Relaxed structures: I-42d MgGeAs2(001) on Fm-3m BaO(100)

2 cells of MgGeAs2(001) on 5 of BaO(100), with [110] along [01-3]; the film is strained by +3.8% and +3.8% in the plane and −5.5% along its normal. The learned potential PET-MAD placed the film on the substrate, for up to three pairs of terminations. DFT then relaxed up to 6 Å on each side of the interface, with the rest of the substrate held and the rest of the film rigid, and the same atoms of each slab alone.

The interface (32 As, 35 Ba, 16 Ge, 16 Mg and 35 O atoms), relaxed in r2SCAN+rVV10:
134
Lattice="3.9007 7.8013 0 -7.8013 3.9007 0 0 0 53.76" pbc="T T F"
Ba -3.901 3.9 7.197
Ba 0 3.9 7.197
Ba -3.901 7.8 7.197
Ba -0.001 7.8 7.197
Ba 3.9 7.8 7.197
O -1.955 1.942 7.335
O -5.856 5.843 7.335
O -1.955 5.843 7.335
O 1.946 5.843 7.335
O -1.955 9.743 7.335
O -0.007 0.004 9.868
Ba -1.947 1.954 9.927
O -3.908 3.905 9.868
O -0.007 3.905 9.868
Ba -5.848 5.855 9.927
Ba -1.947 5.855 9.927
Ba 1.953 5.855 9.927
O -3.908 7.806 9.868
O -0.007 7.806 9.868
Ba -1.947 9.755 9.927
Ba 0 0 12.707
O -1.95 1.95 12.707
Ba -3.901 3.901 12.707
Ba 0 3.901 12.707
O -5.851 5.851 12.707
O -1.95 5.851 12.707
O 1.95 5.851 12.707
Ba -3.901 7.801 12.707
Ba 0 7.801 12.707
O -1.95 9.752 12.707
O 0 0 15.465
Ba -1.95 1.95 15.465
O -3.901 3.901 15.465
O 0 3.901 15.465
Ba -5.851 5.851 15.465
Ba -1.95 5.851 15.465
Ba 1.95 5.851 15.465
O -3.901 7.801 15.465
O 0 7.801 15.465
Ba -1.95 9.752 15.465
Ba 0 0 18.223
O -1.95 1.95 18.223
Ba -3.901 3.901 18.223
Ba 0 3.901 18.223
O -5.851 5.851 18.223
O -1.95 5.851 18.223
O 1.95 5.851 18.223
Ba -3.901 7.801 18.223
Ba 0 7.801 18.223
O -1.95 9.752 18.223
Ba -1.939 1.894 20.942
O -3.945 3.929 21.017
Ba 1.956 5.84 21.02
Ba -5.85 5.856 21.033
Ba -1.938 5.868 20.963
O 0.023 7.78 21.04
Ba -1.989 9.758 20.955
O -7.768 3.919 21.055
O 0.048 3.876 21.063
O -3.962 7.757 21.078
O -1.932 1.845 23.473
O -1.973 5.837 23.5
O -2.011 9.718 23.47
O 1.987 5.828 23.618
Ba -3.84 3.831 23.689
Ba -0.23 3.825 23.783
Ba -0.064 7.943 23.764
Ba -3.723 7.766 23.883
Ba -3.859 11.677 23.928
O -5.813 5.829 24.252
As 1.707 5.697 25.477
Mg -5.54 5.738 26.163
As -4.711 3.196 26.789
Ge -2.18 3.574 26.884
Ge -4.632 9.777 27.375
Mg 0.7 7.12 27.54
As -7.008 3.931 27.65
As -4.32 7.378 27.943
As -0.967 5.255 28.277
As -2.316 1.583 28.374
Mg -4.509 2.567 29.399
Mg 1.375 4.417 29.359
Ge -2.656 6.444 29.52
Ge -0.554 0.68 29.693
As -3.697 4.665 30.845
As 2.211 6.593 30.831
As -1.631 8.288 30.796
As 0.412 2.493 30.926
Mg -1.649 3.554 32.169
Ge -5.548 5.503 32.173
Ge 0.303 7.453 32.173
Mg -3.599 9.405 32.169
As -2.787 1.55 33.479
As -6.36 3.606 33.479
As -0.509 5.556 33.479
As -4.737 7.401 33.479
Mg -0.675 0.627 34.784
Ge -4.573 2.577 34.789
Ge 1.278 4.528 34.789
Mg -2.625 6.478 34.784
As 0.246 2.739 36.095
As -3.543 4.365 36.095
As 2.308 6.316 36.095
As -1.704 8.59 36.095
Ge -1.648 3.552 37.405
Mg -5.55 5.505 37.402
Mg 0.302 7.455 37.402
Ge -3.598 9.403 37.405
As -2.46 1.656 38.711
As -6.687 3.501 38.711
As -0.836 5.451 38.711
As -4.41 7.507 38.711
Ge -0.673 0.627 40.022
Mg -4.575 2.577 40.016
Mg 1.276 4.527 40.016
Ge -2.623 6.478 40.022
As 0.358 2.415 41.327
As -3.654 4.689 41.327
As 2.197 6.64 41.327
As -1.592 8.266 41.327
Ge -5.522 5.512 42.61
Ge 0.329 7.462 42.61
Mg -1.683 3.555 42.687
Mg -3.633 9.406 42.687
As -6.352 3.648 43.944
As -0.501 5.598 43.944
As -2.766 1.494 44.029
As -4.716 7.345 44.029
Ge 0.956 4.03 45.074
Ge -0.994 9.881 45.074
Mg -0.419 0.985 45.318
Mg -2.369 6.836 45.318
As -0.357 3.142 46.689
As -2.307 8.993 46.689

The strained slab of I-42d MgGeAs2(001) alone (32 As, 16 Ge and 16 Mg atoms), relaxed in r2SCAN+rVV10:
64
Lattice="3.9007 7.8013 0 -7.8013 3.9007 0 0 0 34.56" pbc="T T F"
As -3.99 3.531 6.783
As 1.861 5.482 6.783
Mg -5.223 5.389 8.019
Mg 0.629 7.34 8.019
Ge -2.287 3.698 8.251
Ge -4.237 9.549 8.251
As -6.803 3.527 9.291
As -0.952 5.478 9.291
As -2.479 1.596 9.432
As -4.43 7.447 9.432
Mg -4.687 2.522 10.584
Mg 1.164 4.472 10.584
Ge -0.708 0.596 10.761
Ge -2.658 6.447 10.761
As 0.299 2.401 12.039
As -3.74 4.62 11.992
As 2.111 6.57 11.992
As -1.652 8.252 12.039
Mg -1.717 3.515 13.329
Ge -5.616 5.464 13.333
Ge 0.235 7.414 13.333
Mg -3.667 9.366 13.329
As -2.855 1.511 14.638
As -6.428 3.567 14.638
As -0.577 5.517 14.638
As -4.805 7.362 14.638
Mg -0.743 0.588 15.944
Ge -4.641 2.538 15.949
Ge 1.21 4.489 15.949
Mg -2.693 6.439 15.944
As 0.178 2.7 17.254
As -3.611 4.326 17.255
As 2.24 6.276 17.255
As -1.772 8.551 17.254
Ge -1.716 3.513 18.565
Mg -5.617 5.465 18.561
Mg 0.234 7.416 18.561
Ge -3.666 9.364 18.565
As -2.527 1.617 19.871
As -6.755 3.461 19.871
As -0.904 5.412 19.871
As -4.478 7.468 19.871
Ge -0.741 0.588 21.181
Mg -4.643 2.538 21.176
Mg 1.208 4.488 21.176
Ge -2.691 6.439 21.181
As 0.29 2.376 22.487
As -3.722 4.65 22.487
As 2.129 6.601 22.487
As -1.66 8.227 22.487
Mg -1.751 3.516 23.847
Ge -5.59 5.473 23.77
Ge 0.261 7.423 23.77
Mg -3.701 9.367 23.847
As -6.42 3.608 25.104
As -0.569 5.559 25.104
As -2.834 1.455 25.188
As -4.784 7.306 25.188
Ge 0.888 3.991 26.234
Ge -1.062 9.842 26.234
Mg -0.487 0.946 26.478
Mg -2.437 6.797 26.478
As -0.425 3.102 27.849
As -2.375 8.953 27.849
